Relaxed surfaces of HNd2Ba2Cd2 (I4/mmm)

Miller indices refer to the conventional cell with roughly a = 5.2 Å, c = 17.2 Å. A slab's termination, or an adsorbate's site, needn't be the most stable one. Unless it was free, the lattice is the bulk crystal's, which may come from another functional.

A (001) slab (4 Ba, 4 Cd, 2 H and 4 Nd atoms), relaxed in r2SCAN+rVV10:
14
Lattice="5.2326 0 0 0 5.2326 0 0 0 30.0409" pbc="T T F"
Ba 0 0 7.945
Cd 2.616 2.616 8.97
H 0 0 10.812
Nd 2.616 0 10.856
Nd 0 2.616 10.856
Cd 2.616 2.616 12.716
Ba 0 0 13.861
Ba 2.616 2.616 16.18
Cd 0 0 17.325
Nd 2.616 0 19.184
Nd 0 2.616 19.184
H 2.616 2.616 19.229
Cd 0 0 21.071
Ba 2.616 2.616 22.096

A (103) slab (8 Ba, 8 Cd, 4 H and 8 Nd atoms), relaxed in r2SCAN+rVV10 with the first 14 atoms held:
28
Lattice="5.2326 0 0 -2.6163 11.4013 0 0 0 32.4012" pbc="T T F"
Ba 0 9.83 12.8
Nd 2.616 2.396 12.958
Ba 2.616 6.362 13.115
Cd 0 3.726 14.22
Nd 0 0.595 14.855
H 2.616 0.595 14.855
Cd 2.616 8.865 15.491
Ba 0 6.228 16.595
Nd 0 10.195 16.753
Ba 2.616 2.76 16.911
Cd 0 0.123 18.015
H 0 8.394 18.651
Nd 2.616 8.394 18.651
Cd 2.616 5.262 19.286
Cd 0 4.193 8.041
Ba 2.616 1.74 9.111
Nd 2.616 5.739 9.198
Cd 0 7.087 10.509
Nd 0 4.102 11.041
H 2.616 4.084 10.993
Cd 0 0.964 11.708
Ba 0 2.7 20.32
Nd 0 6.608 20.519
Ba 0 10.559 20.79
Cd 2.616 7.992 21.875
H 0 5.036 22.337
Nd 2.616 4.888 22.387
Ba 0 7.289 24.268
